Relaxed surfaces of N10Zr10O (P1)

Miller indices refer to the conventional cell with roughly a = 5.6 Å, b = 5.6 Å, c = 29.1 Å, alpha = 91.8°, beta = 86.3°, gamma = 120.0°. A slab's termination, or an adsorbate's site, needn't be the most stable one. Unless it was free, the lattice is the bulk crystal's, which may come from another functional.

A (-123) slab (120 N, 12 O and 120 Zr atoms), relaxed in r2SCAN with the first 105 atoms held:
252
Lattice="9.6316 0 0 -3.2104 30.5266 0 0 0 27.5083" pbc="T T F"
Zr 8.026 2.3 11.505
N -1.612 26.431 11.601
N 1.611 26.43 11.602
N 4.816 26.427 11.591
Zr 1.605 13.815 11.728
Zr 4.817 13.813 11.729
Zr 8.026 13.814 11.728
N 6.529 4.046 11.785
N -0.167 4.078 11.881
N 4.732 6.887 11.923
N 8.122 6.894 11.946
Zr 0.009 28.06 11.988
Zr 4.816 0.325 12.134
N 3.269 4.134 12.061
N 1.591 6.937 12.083
N 0 9.598 12.099
N 3.211 9.601 12.098
N 6.421 9.615 12.093
Zr 3.257 28.09 12.081
Zr 6.364 28.085 12.066
Zr 1.605 0.179 12.181
N 0 15.305 12.225
N 3.211 15.306 12.226
N 6.42 15.306 12.225
Zr -1.605 16.942 12.677
Zr 1.604 16.941 12.677
Zr 4.815 16.941 12.676
Zr -0.001 19.808 12.735
Zr 3.21 19.799 12.739
Zr 6.421 19.801 12.737
Zr 1.61 22.65 12.805
Zr 4.815 22.648 12.798
Zr -1.609 22.65 12.806
O 1.609 2.063 13.335
Zr 3.211 5.973 13.253
Zr 8.012 8.666 13.335
N 0.001 24.286 13.256
N 3.209 24.286 13.255
N 6.422 24.285 13.253
N 0.046 29.938 13.314
Zr 0 5.619 13.366
Zr 1.585 8.684 13.392
Zr 4.85 8.677 13.368
Zr -0.005 11.505 13.437
Zr 3.213 11.504 13.433
Zr 6.424 11.506 13.441
N 3.118 29.962 13.389
N 6.467 29.986 13.467
O 4.972 2.146 13.599
O 7.868 2.145 13.592
Zr -1.605 25.817 13.739
Zr 1.605 25.815 13.74
Zr 4.816 25.758 13.758
Zr 6.421 4.037 13.87
N 4.816 13.149 13.886
N 8.027 13.148 13.886
N 1.606 13.151 13.885
N -1.606 18.859 14.011
N 1.604 18.859 14.01
N 4.816 18.859 14.01
N 0 21.576 14.119
N 3.21 21.578 14.117
N 6.422 21.576 14.118
Zr 3.21 3.145 14.154
N 0 27.272 14.24
N 3.204 27.275 14.25
N 6.427 27.275 14.251
N 1.713 4.891 14.434
Zr 0.001 14.658 14.378
Zr 3.21 14.658 14.377
Zr 6.421 14.659 14.377
N 4.649 4.922 14.531
N -0.083 7.731 14.572
N 3.307 7.738 14.595
Zr 4.825 28.905 14.637
N 8.085 4.979 14.71
N 6.407 7.781 14.733
N 4.816 10.443 14.748
N 8.027 10.446 14.747
N 1.605 10.46 14.742
Zr -1.559 28.934 14.73
Zr 1.548 28.93 14.715
Zr 6.421 1.024 14.83
Zr 0 1.169 14.783
N 4.816 16.15 14.874
N -1.605 16.15 14.875
N 1.605 16.15 14.874
Zr 0 17.785 15.325
Zr 3.211 17.786 15.326
Zr 6.42 17.785 15.326
Zr -1.605 20.643 15.388
Zr 1.606 20.645 15.387
Zr 4.815 20.652 15.384
Zr 0 23.492 15.447
Zr 3.207 23.495 15.455
Zr 6.426 23.494 15.454
Zr 8.027 6.818 15.902
N -1.607 25.13 15.904
N 1.607 25.129 15.902
N 4.817 25.13 15.905
N 8.073 0.255 15.963
O 6.425 2.907 15.984
Zr 4.816 6.463 16.015
Zr 0.034 9.521 16.017
Zr 3.196 9.511 15.984
Zr -1.609 21.049 7.71
Zr 4.816 21.031 7.705
Zr 1.61 21.051 7.71
N 0.001 22.608 7.927
N 3.205 22.61 7.937
N 6.427 22.609 7.937
Zr -0.01 9.936 8.325
Zr 3.21 9.938 8.321
Zr 6.419 9.949 8.32
N 3.123 28.357 8.385
N 6.52 28.369 8.373
Zr 4.816 24.011 8.538
Zr -1.593 24.06 8.536
Zr 1.594 24.063 8.535
N 1.601 11.516 8.563
N 4.813 11.517 8.555
N 8.024 11.509 8.55
N 0 19.904 8.785
N 3.211 19.903 8.79
N 6.421 19.901 8.789
N 3.209 25.531 8.944
N 6.424 25.53 8.939
N 0.001 25.611 8.883
Zr -0.004 12.968 9.156
Zr 3.21 12.969 9.151
Zr 6.421 12.969 9.154
Zr 4.816 27.257 9.219
N 1.603 8.803 9.355
N 4.791 8.828 9.381
N 8.035 8.825 9.399
Zr -1.704 27.203 9.399
Zr 1.715 27.212 9.402
N 1.602 14.488 9.51
N 4.814 14.491 9.507
N 8.025 14.492 9.505
Zr 6.434 29.949 9.57
Zr 3.25 29.966 9.597
N 6.319 5.902 9.704
Zr -1.606 18.943 10.019
Zr 1.606 18.945 10.02
Zr 4.816 18.944 10.017
Zr 0.001 15.997 10.113
Zr 3.209 15.996 10.115
Zr 6.421 15.992 10.114
Zr 0 21.794 10.186
Zr 3.207 21.797 10.188
Zr 6.425 21.797 10.188
Zr 6.369 7.82 10.564
N -1.605 23.465 10.587
N 1.606 23.463 10.587
N 4.816 23.452 10.591
Zr 7.975 5.22 10.69
Zr 0.083 7.95 10.704
Zr 3.155 7.983 10.69
N 4.835 29.067 10.657
Zr 1.598 10.697 10.794
Zr 4.822 10.69 10.802
Zr 8.019 10.678 10.804
N -1.702 29.091 10.76
N 1.712 29.152 10.793
O 6.374 1.222 10.886
O 0.197 1.378 10.899
Zr 4.944 4.974 10.911
Zr 0.004 24.989 11.108
Zr 3.222 25.003 11.121
Zr 6.408 25.003 11.118
O 3.025 1.382 11.196
N -0.002 12.309 11.218
N 3.211 12.309 11.212
N 6.42 12.306 11.214
Zr 1.66 3.12 11.382
N 0 18.004 11.367
N 3.21 18.003 11.369
N 6.422 18.001 11.368
N -1.607 20.702 11.446
N 1.607 20.702 11.447
N 4.815 20.7 11.445
Zr 6.398 9.565 16.022
N 1.5 0.235 16.076
Zr 4.821 12.433 16.129
N 4.998 0.241 16.19
O 0.135 2.835 16.224
O 3.069 2.909 16.198
Zr 1.607 12.402 16.153
Zr 8.022 12.403 16.173
Zr -0.006 26.675 16.319
Zr 3.212 26.661 16.309
Zr 6.417 26.674 16.311
N -0.004 14.066 16.543
N 3.213 14.08 16.533
N 6.423 14.08 16.544
Zr 1.58 4.963 16.576
N 0.001 19.69 16.674
N 3.211 19.691 16.674
N 6.419 19.69 16.674
N -1.602 22.365 16.739
N 1.603 22.364 16.738
N 4.815 22.364 16.742
Zr 8.06 3.976 16.854
N 4.813 28.031 16.942
N 6.492 5.757 17.006
Zr -1.605 15.584 16.955
Zr 1.605 15.586 16.955
Zr 4.816 15.589 16.955
N -1.606 28.095 16.951
N 1.617 28.101 16.982
N -0.211 5.772 17.139
N 8.084 8.655 17.206
Zr 3.296 29.57 17.206
Zr 6.368 29.599 17.195
Zr 0.033 29.795 17.197
N 3.272 5.887 17.286
N 4.754 8.738 17.296
N 1.642 8.801 17.332
Zr 4.669 2.366 17.376
N -0.063 11.285 17.421
N 6.432 11.317 17.449
N 3.248 11.359 17.354
Zr 1.559 1.864 17.597
N 0.001 16.997 17.608
N 3.209 16.998 17.609
N 6.422 17.001 17.609
Zr -1.604 18.606 17.884
Zr 1.605 18.606 17.884
Zr 4.815 18.606 17.883
Zr 0 21.318 18.068
Zr 3.211 21.318 18.068
Zr 6.42 21.317 18.067
N 3.306 1.069 18.252
O 1.656 3.717 18.35
Zr 4.675 10.428 18.526
O 7.464 3.69 18.641
Zr 8.131 10.212 18.561
Zr 1.551 10.244 18.77
O 4.692 3.597 18.853
Zr -0.133 7.22 18.939
Zr 3.312 7.639 18.864
N -1.605 20.376 18.997
N 1.605 20.376 18.997
N 4.816 20.377 18.997
Zr 6.431 5.467 19.113
Zr 3.079 4.902 19.402
N 1.74 6.47 19.578
N 4.552 6.277 19.739
N -0.083 9.41 19.669
N 3.298 9.61 19.722
N 7.896 6.567 19.804

A (113) slab (120 N, 12 O and 120 Zr atoms), relaxed in r2SCAN with the first 137 atoms held:
252
Lattice="9.6317 0 0 3.2092 30.0155 0 0 0 29.4654" pbc="T T F"
N 9.464 2.445 11.774
O 4.818 29.982 11.941
N 3.269 2.399 11.956
N 1.604 7.718 12.191
N 4.814 7.701 12.187
N 8.025 7.704 12.188
N 3.21 18.854 12.161
N 6.42 18.852 12.161
N 9.63 18.852 12.16
O 8.181 29.914 12.209
O 11.076 29.915 12.202
N 3.21 13.162 12.623
N 6.419 13.162 12.622
N 9.631 13.162 12.622
N 4.808 24.302 12.597
N 8.031 24.302 12.597
N 11.236 24.305 12.587
Zr 3.195 6.255 12.743
Zr 4.814 17.388 12.743
Zr 8.025 17.39 12.745
Zr 11.237 17.397 12.746
Zr 9.631 28.309 12.659
Zr 3.21 28.457 12.697
Zr 6.401 6.241 12.8
Zr 9.665 6.247 12.776
N 1.603 10.455 12.889
N 4.814 10.453 12.889
N 8.024 10.452 12.888
N 3.21 21.608 12.862
N 6.42 21.607 12.864
N 9.628 21.607 12.863
Zr 3.211 0.451 13.209
N 11.283 27.057 13.214
N 4.732 4.806 13.295
N 8.122 4.801 13.319
N 3.21 15.917 13.326
N 6.42 15.918 13.324
N 9.631 15.917 13.325
N 4.723 27.037 13.291
Zr 6.421 1.358 13.44
N 8.072 27.018 13.369
N 1.591 4.765 13.458
Zr 6.43 25.48 13.788
Zr 9.631 2.967 13.85
Zr 3.21 3.327 13.942
Zr 1.604 14.31 13.871
Zr 4.816 14.31 13.872
Zr 8.025 14.311 13.872
Zr 3.154 25.46 13.867
Zr 9.678 25.456 13.883
Zr 3.209 11.474 14.105
Zr 6.419 11.472 14.105
Zr 9.631 11.473 14.105
Zr 8.025 22.648 14.084
Zr 11.235 22.59 14.07
Zr 4.814 22.65 14.085
Zr 1.606 8.608 14.335
Zr 4.809 8.609 14.332
Zr 8.028 8.61 14.327
Zr 3.214 19.771 14.31
Zr 6.419 19.773 14.303
Zr 9.626 19.771 14.311
N 1.713 1.784 14.371
N 4.648 1.759 14.468
O 9.633 29.295 14.636
N 8.085 1.712 14.65
N 3.209 7.017 14.882
N 6.42 7.031 14.885
N 9.63 7.014 14.881
N 4.814 18.165 14.854
N 8.026 18.167 14.855
N 11.235 18.165 14.855
O 3.365 29.227 14.903
O 6.26 29.228 14.896
N 1.603 12.475 15.317
N 4.815 12.476 15.316
N 8.026 12.475 15.317
N 3.216 23.615 15.292
N 6.42 23.618 15.281
N 9.624 23.615 15.291
Zr 8.011 5.568 15.437
Zr 3.21 16.703 15.439
Zr 6.421 16.71 15.44
Zr 9.63 16.702 15.437
Zr 4.815 27.622 15.353
Zr 8.026 27.77 15.391
Zr 1.585 5.554 15.494
Zr 4.849 5.56 15.47
N 3.209 9.765 15.582
N 6.419 9.769 15.583
N 9.63 9.766 15.583
N 4.812 20.92 15.557
N 8.026 20.921 15.556
N 11.236 20.92 15.559
N 6.467 26.37 15.908
Zr 11.236 29.779 15.903
N 3.307 4.114 16.013
N 9.547 4.119 15.989
N 4.815 15.231 16.019
N 8.026 15.23 16.02
N 11.236 15.231 16.019
N 9.539 26.35 15.985
Zr 1.605 0.671 16.134
N 3.256 26.331 16.063
N 6.407 4.078 16.152
Zr 4.815 2.28 16.544
Zr 11.246 24.793 16.482
Zr 8.025 2.64 16.636
Zr 3.209 13.624 16.567
Zr 6.42 13.623 16.565
Zr 9.631 13.623 16.566
Zr 4.862 24.769 16.577
Zr 7.969 24.773 16.561
Zr 1.603 10.785 16.8
Zr 4.815 10.786 16.799
Zr 8.025 10.787 16.799
Zr 6.419 21.903 16.764
Zr 3.209 21.961 16.779
Zr 9.63 21.963 16.779
Zr 3.212 7.924 17.021
Zr 6.422 7.922 17.029
Zr 9.625 7.922 17.026
Zr 4.81 19.084 17.005
Zr 8.03 19.084 17.004
Zr 11.235 19.086 16.997
N 6.529 1.097 17.065
N 9.464 1.072 17.162
N 3.269 1.025 17.344
O 4.818 28.608 17.33
N 3.21 17.48 17.549
N 6.42 17.478 17.55
N 9.63 17.478 17.548
N 1.604 6.344 17.58
N 4.814 6.327 17.575
N 8.025 6.33 17.576
O 8.181 28.54 17.597
O 11.076 28.541 17.59
N 1.603 11.644 7.83
N 4.812 11.664 7.819
N 8.023 11.664 7.819
Zr 3.203 12.655 8.692
Zr 6.418 12.666 8.691
Zr 9.632 12.652 8.692
Zr 4.816 9.98 9.045
Zr 8.016 9.98 9.048
Zr 1.602 9.949 9.063
Zr 3.21 21.11 9.14
Zr 6.419 21.104 9.139
Zr 9.63 21.111 9.141
N 3.197 8.394 9.415
N 6.414 8.419 9.384
N 9.633 8.393 9.421
N 4.814 19.556 9.445
N 8.026 19.555 9.447
N 11.235 19.558 9.447
N 1.604 13.811 9.927
N 4.813 13.816 9.926
N 8.024 13.816 9.926
Zr 4.817 7.022 10.142
Zr 3.21 18.153 10.124
Zr 6.419 18.153 10.125
Zr 9.63 18.151 10.124
Zr 1.594 6.919 10.17
Zr 8.014 7.025 10.156
N 3.206 11.129 10.189
N 6.417 11.135 10.187
N 9.63 11.129 10.189
N 4.815 22.32 10.174
N 8.025 22.321 10.173
N 11.235 22.319 10.173
N 6.406 5.486 10.645
N 3.304 5.609 10.644
N 9.521 5.625 10.649
N 4.813 16.648 10.618
N 8.026 16.648 10.618
N 11.236 16.649 10.616
Zr 1.518 1.796 11.077
Zr 3.209 15.027 11.083
Zr 6.42 15.026 11.083
Zr 9.63 15.027 11.084
Zr 4.795 3.885 11.369
Zr 8.008 3.92 11.368
Zr 1.603 12.182 11.432
Zr 4.817 12.176 11.425
Zr 8.022 12.176 11.425
Zr 3.21 23.242 11.445
Zr 6.419 23.224 11.436
Zr 9.63 23.242 11.444
Zr 4.812 20.459 11.647
Zr 8.027 20.459 11.647
Zr 11.235 20.461 11.643
Zr 3.206 9.311 11.662
Zr 6.418 9.328 11.67
Zr 9.63 9.318 11.662
N 6.396 2.719 11.804
Zr 3.186 4.839 17.996
N 3.208 11.823 18.013
N 6.42 11.824 18.012
N 9.631 11.824 18.013
Zr 11.236 15.964 18.05
N 4.816 22.913 18.009
N 8.032 22.907 18.008
N 11.241 22.917 17.998
Zr 9.626 26.989 18.01
Zr 3.218 27.127 18.042
Zr 6.392 4.785 18.14
Zr 9.688 4.804 18.096
Zr 4.815 15.963 18.051
Zr 8.025 15.963 18.051
N 6.424 20.269 18.238
N 3.201 20.282 18.251
N 9.646 20.285 18.251
N 4.711 3.45 18.537
N 8.143 3.466 18.59
N 11.279 25.702 18.562
N 3.21 14.572 18.748
N 6.42 14.572 18.747
N 9.63 14.572 18.748
N 8.09 25.641 18.736
N 4.739 25.682 18.707
Zr 6.173 0.02 18.789
N 1.597 3.534 18.917
Zr 6.227 29.164 18.929
Zr 1.604 13.012 19.053
Zr 4.815 13.012 19.053
Zr 8.025 13.011 19.053
Zr 9.597 1.601 19.161
Zr 3.194 2.011 19.239
Zr 3.175 24.106 19.207
Zr 6.432 24.089 19.185
Zr 9.685 24.093 19.216
Zr 4.825 21.332 19.426
Zr 8.027 21.333 19.431
Zr 11.244 21.333 19.445
N 1.655 0.584 19.615
N 4.486 0.417 19.753
N 8.005 0.358 19.987
O 3.42 27.81 20.121
O 9.586 27.945 20.068
O 6.415 27.717 20.416
N 3.209 22.229 20.717
N 6.431 22.179 20.69
N 9.654 22.229 20.713
Zr 4.821 26.304 20.687
Zr 8.048 26.34 20.681
Zr 11.364 28.62 20.771
N 6.459 24.974 21.337
N 3.367 24.897 21.405
N 9.505 24.919 21.383
Zr 4.857 23.373 21.723
Zr 8.012 23.389 21.724
Zr 11.252 23.666 21.683

A (-212) slab (120 N, 12 O and 120 Zr atoms), relaxed in r2SCAN with the first 137 atoms held:
252
Lattice="9.6314 0 0 -0.0019 30.0154 0 0 0 29.4676" pbc="T T F"
O 6.581 1.961 11.876
O 9.476 1.959 11.87
N -0.001 9.761 11.891
N 3.209 9.779 11.887
N 6.42 9.765 11.891
N 1.604 20.914 11.917
N 4.814 20.913 11.918
N 8.025 20.913 11.918
O 3.207 2.027 12.138
N 1.547 4.461 12.122
N 4.982 4.506 12.304
N 7.917 4.531 12.402
Zr 1.602 11.358 12.446
Zr 4.819 11.357 12.441
Zr 8.022 11.356 12.437
Zr 3.213 22.519 12.462
Zr 6.42 22.521 12.47
Zr 9.625 22.519 12.463
Zr -0.002 14.221 12.668
Zr 3.209 14.221 12.667
Zr 6.42 14.22 12.669
Zr 1.604 25.338 12.703
Zr 4.814 25.395 12.688
Zr 8.025 25.398 12.687
Zr 6.421 6.075 12.831
Zr 0 5.715 12.923
Zr 1.604 17.058 12.901
Zr 4.815 17.057 12.9
Zr 8.024 17.057 12.9
Zr 0.055 28.207 12.904
Zr 3.162 28.203 12.889
Zr 6.41 28.227 12.983
Zr 3.211 4.105 13.333
N 8.039 7.513 13.314
N -0.002 18.665 13.447
N 3.21 18.665 13.447
N 6.42 18.665 13.446
N 4.769 29.765 13.404
N 1.507 7.547 13.453
N 4.898 7.554 13.476
N 8.118 29.785 13.481
Zr 6.421 3.198 13.564
N 1.558 29.804 13.559
N 1.604 13.2 13.885
N 4.814 13.201 13.885
N 8.025 13.203 13.884
N -0.002 24.355 13.912
N 3.211 24.355 13.91
N 6.419 24.355 13.908
Zr 3.23 8.988 13.972
Zr 6.435 9.003 14.029
Zr 9.596 8.994 13.996
Zr 1.604 20.144 14.025
Zr 4.815 20.138 14.028
Zr 8.024 20.136 14.029
Zr 3.211 1.041 14.114
Zr 0.001 1.189 14.076
N 3.21 15.909 14.15
N 6.419 15.91 14.149
N -0.002 15.91 14.15
N 4.808 27.05 14.175
N 8.031 27.05 14.175
N 1.603 27.052 14.185
O 1.765 2.648 14.57
O 4.66 2.646 14.565
N 4.814 10.448 14.586
N 1.604 10.452 14.585
N 8.025 10.466 14.581
N -0.002 21.6 14.612
N 3.21 21.6 14.613
N 6.42 21.601 14.611
O 8.022 2.714 14.832
N 6.362 5.148 14.817
N 0.167 5.193 14.998
N 3.101 5.218 15.097
Zr 0.004 12.044 15.135
Zr 3.207 12.043 15.131
Zr 6.417 12.045 15.14
Zr 1.605 23.208 15.164
Zr 4.809 23.206 15.157
Zr 8.029 23.206 15.156
Zr 1.604 14.907 15.363
Zr 4.814 14.908 15.362
Zr 8.025 14.908 15.361
Zr 6.419 26.024 15.397
Zr -0.002 26.082 15.382
Zr 3.209 26.085 15.382
Zr 1.605 6.762 15.526
Zr 4.816 6.402 15.617
Zr -0.001 17.744 15.594
Zr 3.208 17.744 15.594
Zr 6.42 17.745 15.595
Zr 4.871 28.894 15.598
Zr 7.978 28.89 15.583
Zr 1.594 28.914 15.677
Zr 8.026 4.792 16.027
N 3.223 8.2 16.008
N 9.586 0.437 16.098
N 6.323 8.234 16.147
N 1.604 19.352 16.14
N 4.814 19.352 16.141
N 8.026 19.352 16.141
N 3.304 0.456 16.176
N 0.082 8.241 16.17
N 6.375 0.476 16.253
Zr 1.606 3.885 16.258
N -0.001 13.888 16.579
N 3.209 13.89 16.578
N 6.419 13.887 16.579
N 1.603 25.042 16.603
N 4.813 25.042 16.606
N 8.026 25.042 16.604
Zr 1.619 9.69 16.724
Zr 4.781 9.681 16.691
Zr 8.045 9.675 16.666
Zr -0.001 20.825 16.723
Zr 3.209 20.823 16.723
Zr 6.42 20.831 16.72
Zr 8.027 1.728 16.808
Zr 4.817 1.876 16.77
N 1.604 16.597 16.843
N 4.814 16.597 16.844
N 8.026 16.596 16.844
N 3.215 27.737 16.869
N 6.419 27.739 16.88
N 9.624 27.737 16.869
O 6.581 3.335 17.264
O 9.476 3.333 17.259
N -0.001 11.135 17.28
N 6.42 11.139 17.279
N 3.209 11.153 17.276
N 1.604 22.288 17.305
N 4.813 22.286 17.306
N 8.025 22.287 17.307
O 3.207 3.401 17.526
N 1.547 5.834 17.511
N 4.982 5.88 17.692
Zr 0.011 26.824 7.743
Zr 3.167 26.806 7.743
Zr 6.404 27.101 7.783
N 4.657 28.331 8.06
N 1.565 28.408 8.13
N 8.15 28.355 8.083
Zr 6.293 2.04 8.696
N 4.815 25.663 8.75
N 1.593 25.612 8.777
N 8.001 25.663 8.754
Zr 3.203 29.739 8.779
Zr 9.607 29.776 8.785
O 1.611 1.136 9.048
O 4.605 1.23 9.345
O 8.072 1.364 9.397
N 6.442 3.793 9.48
N 0.33 3.851 9.713
N 3.16 4.019 9.852
Zr 3.198 24.766 10.041
Zr 6.411 24.767 10.021
Zr 9.628 24.767 10.036
Zr 1.621 5.447 10.228
Zr 4.85 5.036 10.306
Zr 1.592 27.523 10.281
Zr 4.849 27.54 10.259
Zr 7.971 27.527 10.251
Zr 0 16.446 10.414
Zr 3.208 16.446 10.413
Zr 6.419 16.445 10.414
Zr 1.798 2.583 10.535
N 3.217 6.969 10.549
Zr 8.275 3.455 10.677
N 1.603 18.007 10.718
N 4.815 18.007 10.718
N 8.025 18.007 10.719
N 9.565 29.076 10.73
N 3.285 29.116 10.759
N 0.103 6.885 10.928
N 6.302 6.9 10.876
N 6.377 29.137 10.904
N 1.599 23.704 11.229
N 4.823 23.716 11.215
N 8.009 23.72 11.215
Zr 8.054 8.219 11.326
Zr 4.808 0.546 11.425
Zr 4.758 8.239 11.371
Zr -0.001 19.398 11.416
Zr 3.209 19.397 11.416
Zr 6.42 19.399 11.415
Zr 8.032 0.408 11.457
Zr 1.627 8.274 11.471
N 1.604 15.257 11.454
N 4.814 15.258 11.454
N 8.025 15.258 11.453
N 3.208 26.347 11.458
N 9.622 26.341 11.458
N 6.414 26.351 11.469
N 8.05 6.153 17.664
Zr 1.607 12.745 17.805
Zr 4.814 12.753 17.805
Zr 8.026 12.763 17.797
Zr 3.211 23.893 17.82
Zr 6.419 23.895 17.824
Zr 9.628 23.894 17.82
Zr 3.21 15.617 18.035
Zr 6.422 15.61 18.042
Zr 9.629 15.612 18.042
Zr 1.605 26.659 18.031
Zr 4.813 26.677 18.022
Zr 8.024 26.677 18.023
Zr 0.019 7.32 18.097
Zr 6.438 7.355 18.099
Zr 3.297 5.231 18.39
Zr 1.603 18.459 18.386
Zr 4.816 18.461 18.384
Zr 8.024 18.463 18.381
N 8.039 8.92 18.822
N 1.509 9.044 18.823
N 4.924 9.059 18.818
N -0.002 20.083 18.849
N 6.42 20.084 18.848
N 3.21 20.081 18.85
Zr 3.219 10.353 19.296
Zr 6.432 10.459 19.311
Zr 9.628 10.457 19.325
N 1.607 14.563 19.278
N 4.814 14.563 19.278
N 8.028 14.571 19.279
Zr 1.605 21.588 19.342
Zr 4.813 21.587 19.343
Zr 8.025 21.586 19.343
N -0.002 25.755 19.293
N 3.209 25.755 19.293
N 6.42 25.754 19.294
N 3.21 17.245 19.54
N -0.001 17.251 19.54
N 6.421 17.25 19.541
N 4.812 11.828 20.046
N -0.002 22.99 20.02
N 3.209 22.99 20.021
N 6.42 22.992 20.019
N 1.617 11.829 20.052
N 8.031 11.854 20.084
Zr 1.604 24.539 20.328
Zr 4.813 24.544 20.327
Zr 8.026 24.545 20.326
Zr 3.211 13.383 20.403
Zr 6.429 13.414 20.419
Zr 9.628 13.415 20.422
Zr 1.611 16.09 20.776
Zr 4.813 16.087 20.775
Zr 8.027 16.101 20.776
N 0.001 15.098 21.648
N 3.21 15.078 21.637
N 6.422 15.098 21.648
